Relaxed surfaces of Pd2P3S (P21)

Miller indices refer to the conventional cell with roughly a = 5.8 Å, b = 5.8 Å, c = 5.8 Å, beta = 90.2°. A slab's termination, or an adsorbate's site, needn't be the most stable one. Unless it was free, the lattice is the bulk crystal's, which may come from another functional.

A (001) slab (12 P, 8 Pd and 4 S atoms), relaxed in r2SCAN+rVV10:
24
Lattice="5.7683 0 0 0 5.776 0 0 0 24.2032" pbc="T T F"
S 0.713 5.033 7.118
P 2.306 2.109 7.214
Pd 0.121 2.772 7.895
Pd 2.986 5.718 7.884
P 5.272 0.536 8.288
P 3.597 3.441 8.307
P 2.392 0.747 10.027
P 0.791 3.589 10.026
Pd 0.145 0.052 10.588
Pd 2.996 3.013 10.681
P 3.648 5.256 11.223
S 5.341 2.389 11.279
S 0.771 5.277 12.924
P 2.464 2.368 12.98
Pd 3.115 0.125 13.523
Pd 0.199 2.94 13.615
P 5.321 0.701 14.177
P 3.72 3.635 14.177
P 2.514 0.553 15.896
P 0.839 3.424 15.916
Pd 3.126 2.83 16.32
Pd 0.223 5.66 16.308
P 3.806 4.997 16.99
S 5.399 2.145 17.085

A (100) slab (12 P, 8 Pd and 4 S atoms), relaxed in r2SCAN+rVV10 with the first 12 atoms held:
24
Lattice="5.776 0 0 0 5.7962 0 0 0 24.1696" pbc="T T F"
P 0.614 2.238 10.004
S 2.292 5.116 10.015
Pd 2.85 1.68 10.632
Pd 5.738 4.458 10.637
S 5.18 1.022 11.253
P 3.502 3.9 11.264
P 2.265 1.084 12.906
P 0.634 3.944 12.908
Pd 2.898 4.603 13.462
Pd 0.01 1.706 13.572
P 3.522 2.365 14.126
P 5.153 5.225 14.128
P 2.228 0.708 7.148
P 0.714 3.58 7.208
Pd 2.868 4.316 7.842
Pd 0.046 1.412 7.913
P 3.489 2.054 8.249
P 5.173 4.929 8.25
P 0.569 2.259 15.877
S 2.272 5.128 15.949
Pd 2.889 1.691 16.316
Pd 5.68 4.481 16.337
P 3.539 3.807 17.032
S 5.152 0.997 17.069
